Relaxed crystal structures

Dy2Se5 (Cmcm), relaxed in r2SCAN+rVV10:
{"group": "Cmcm", "cell": {"a": 3.937, "b": 40.903, "c": 3.967}, "sites": [["Dy", "4c", 0, 0.0997, 0.25], ["Dy", "4c", 0, 0.307, 0.25], ["Se", "4c", 0, 0.1738, 0.25], ["Se", "4c", 0, 0.379, 0.25], ["Se", "4c", 0, 0.5431, 0.25], ["Se", "4c", 0, 0.7501, 0.25], ["Se", "4c", 0, 0.9567, 0.25]]}

DyTa3Se6 (P6322), relaxed in r2SCAN+rVV10:
{"group": "P6_322", "cell": {"a": 6.008, "c": 14.26}, "sites": [["Dy", "2c", "1/3", "2/3", 0.25], ["Ta", "2a", 0, 0, 0], ["Ta", "4f", "1/3", "2/3", 1.0016], ["Se", "12i", 0.3342, 0.009, 0.3832]]}

Dy2Ge6Se9 (R-3m), relaxed in r2SCAN+rVV10:
{"group": "R-3m", "cell": {"a": 4.013, "c": 87.144}, "sites": [["Se", "3a", 0, 0, 0], ["Ge", "6c", 0, 0, 0.3517], ["Se", "6c", 0, 0, 0.7033], ["Ge", "6c", 0, 0, 0.0549], ["Se", "6c", 0, 0, 0.4067], ["Ge", "6c", 0, 0, 0.7582], ["Se", "6c", 0, 0, 0.1103], ["Dy", "6c", 0, 0, 0.4656], ["Se", "6c", 0, 0, 0.8152]]}

Dy2Ge6Se9 (P-31m), relaxed in r2SCAN+rVV10:
{"group": "P-31m", "cell": {"a": 6.918, "c": 9.903}, "sites": [["Dy", "2c", "1/3", "2/3", 0], ["Se", "6k", 0.3444, 0, 0.1727], ["Ge", "6k", 0.6652, 0, 0.3374], ["Se", "1b", 0, 0, 0.5], ["Se", "2d", "1/3", "2/3", 0.5]]}

Dy2Ge6O2Se7 (P-3m1), relaxed in r2SCAN+rVV10:
{"group": "P-3m1", "cell": {"a": 3.907, "c": 26.349}, "sites": [["Se", "1a", 0, 0, 0], ["Ge", "2d", "1/3", "2/3", 0.062], ["Se", "2d", "1/3", "2/3", 0.8761], ["Ge", "2c", 0, 0, 0.186], ["Se", "2d", "1/3", "2/3", 0.2477], ["Ge", "2d", "1/3", "2/3", 0.6901], ["Se", "2c", 0, 0, 0.3725], ["Dy", "2d", "1/3", "2/3", 0.4474], ["O", "2d", "1/3", "2/3", 0.532]]}

Dy2Ge6O2Se7 (P-3m1), relaxed in rev-vdW-DF2:
{"group": "P-3m1", "cell": {"a": 3.929, "c": 26.538}, "sites": [["Se", "1a", 0, 0, 0], ["Ge", "2d", "1/3", "2/3", 0.0622], ["Se", "2d", "1/3", "2/3", 0.8757], ["Ge", "2c", 0, 0, 0.1866], ["Se", "2d", "1/3", "2/3", 0.2485], ["Ge", "2d", "1/3", "2/3", 0.6892], ["Se", "2c", 0, 0, 0.3735], ["Dy", "2d", "1/3", "2/3", 0.4477], ["O", "2d", "1/3", "2/3", 0.532]]}

GeSe (Fm-3m), relaxed in r2SCAN+rVV10:
{"group": "Fm-3m", "cell": {"a": 5.592}, "sites": [["Ge", "4a", 0, 0, 0], ["Se", "4b", 0.5, 0.5, 0.5]]}

DySb3Se6 (P21/m), relaxed in r2SCAN+rVV10:
{"group": "P2_1/m", "cell": {"a": 11.731, "b": 3.964, "c": 11.577, "beta": 89.04}, "sites": [["Dy", "2e", 0.842, 0.25, 0.9904], ["Sb", "2e", 0.346, 0.25, 0.5414], ["Sb", "2e", 0.0444, 0.25, 0.3199], ["Sb", "2e", 0.5222, 0.25, 0.1833], ["Se", "2e", 0.0534, 0.25, 0.87], ["Se", "2e", 0.5506, 0.25, 0.6315], ["Se", "2e", 0.8689, 0.25, 0.5531], ["Se", "2e", 0.3728, 0.25, 0.9469], ["Se", "2e", 0.2215, 0.25, 0.1785], ["Se", "2e", 0.7163, 0.25, 0.3026]]}

DySb3Se6 (P21/m), relaxed in r2SCAN+rVV10:
{"group": "P2_1/m", "cell": {"a": 11.718, "b": 4.037, "c": 11.353, "beta": 88.93}, "sites": [["Dy", "2e", 0.4893, 0.25, 0.1648], ["Sb", "2e", 0.3465, 0.25, 0.5688], ["Sb", "2e", 0.0296, 0.25, 0.3319], ["Sb", "2e", 0.847, 0.25, 0.9745], ["Se", "2e", 0.0492, 0.25, 0.8689], ["Se", "2e", 0.555, 0.25, 0.6456], ["Se", "2e", 0.87, 0.25, 0.553], ["Se", "2e", 0.3819, 0.25, 0.9441], ["Se", "2e", 0.2183, 0.25, 0.1867], ["Se", "2e", 0.7128, 0.25, 0.2857]]}

DySb3Se4S2 (P21/m), relaxed in r2SCAN+rVV10:
{"group": "P2_1/m", "cell": {"a": 11.429, "b": 4.002, "c": 11.239, "beta": 87.63}, "sites": [["Dy", "2e", 0.4865, 0.25, 0.1583], ["Sb", "2e", 0.346, 0.25, 0.5735], ["Sb", "2e", 0.0355, 0.25, 0.3278], ["Sb", "2e", 0.8424, 0.25, 0.9763], ["Se", "2e", 0.0517, 0.25, 0.8691], ["Se", "2e", 0.5595, 0.25, 0.6453], ["Se", "2e", 0.8649, 0.25, 0.5557], ["S", "2e", 0.3911, 0.25, 0.9435], ["S", "2e", 0.2157, 0.25, 0.1783], ["Se", "2e", 0.7157, 0.25, 0.278]]}

DySb2AsSe5S (P21/m), relaxed in r2SCAN+rVV10:
{"group": "P2_1/m", "cell": {"a": 11.792, "b": 3.935, "c": 11.115, "beta": 88.1}, "sites": [["Dy", "2e", 0.498, 0.25, 0.1582], ["Sb", "2e", 0.3438, 0.25, 0.5693], ["As", "2e", 0.0592, 0.25, 0.3278], ["Sb", "2e", 0.8505, 0.25, 0.9855], ["Se", "2e", 0.0445, 0.25, 0.8623], ["Se", "2e", 0.5511, 0.25, 0.6462], ["Se", "2e", 0.8713, 0.25, 0.5532], ["S", "2e", 0.3869, 0.25, 0.9511], ["Se", "2e", 0.221, 0.25, 0.183], ["Se", "2e", 0.7192, 0.25, 0.2801]]}

DySb2AsSe6 (P21/m), relaxed in r2SCAN+rVV10:
{"group": "P2_1/m", "cell": {"a": 11.817, "b": 3.953, "c": 11.267, "beta": 89.08}, "sites": [["Dy", "2e", 0.4949, 0.25, 0.1661], ["Sb", "2e", 0.3424, 0.25, 0.5667], ["As", "2e", 0.0594, 0.25, 0.3257], ["Sb", "2e", 0.8519, 0.25, 0.9837], ["Se", "2e", 0.046, 0.25, 0.8648], ["Se", "2e", 0.5504, 0.25, 0.6452], ["Se", "2e", 0.8738, 0.25, 0.5549], ["Se", "2e", 0.3781, 0.25, 0.9499], ["Se", "2e", 0.2195, 0.25, 0.1854], ["Se", "2e", 0.7176, 0.25, 0.2854]]}

DyBiSbAsSe6 (P21/m), relaxed in r2SCAN+rVV10:
{"group": "P2_1/m", "cell": {"a": 11.764, "b": 3.985, "c": 11.304, "beta": 88.59}, "sites": [["Dy", "2e", 0.4909, 0.25, 0.1703], ["Sb", "2e", 0.3416, 0.25, 0.5654], ["As", "2e", 0.0654, 0.25, 0.3259], ["Bi", "2e", 0.8449, 0.25, 0.994], ["Se", "2e", 0.0446, 0.25, 0.8597], ["Se", "2e", 0.5508, 0.25, 0.6414], ["Se", "2e", 0.8737, 0.25, 0.5534], ["Se", "2e", 0.3818, 0.25, 0.9476], ["Se", "2e", 0.2264, 0.25, 0.186], ["Se", "2e", 0.7152, 0.25, 0.2859]]}

DyBiSbAsSe6 (P21/m), relaxed in r2SCAN+rVV10:
{"group": "P2_1/m", "cell": {"a": 10.782, "b": 4.002, "c": 13.076, "beta": 89.91}, "sites": [["Dy", "2e", 0.1626, 0.25, 0.0167], ["As", "2e", 0.562, 0.25, 0.8708], ["Bi", "2e", 0.6592, 0.25, 0.4601], ["Sb", "2e", 0.0349, 0.25, 0.6416], ["Se", "2e", -0.0362, 0.25, 0.8788], ["Se", "2e", 0.6511, 0.25, 0.0439], ["Se", "2e", 0.3163, 0.25, 0.1999], ["Se", "2e", 0.4778, 0.25, 0.637], ["Se", "2e", 0.146, 0.25, 0.4597], ["Se", "2e", 0.8158, 0.25, 0.2837]]}
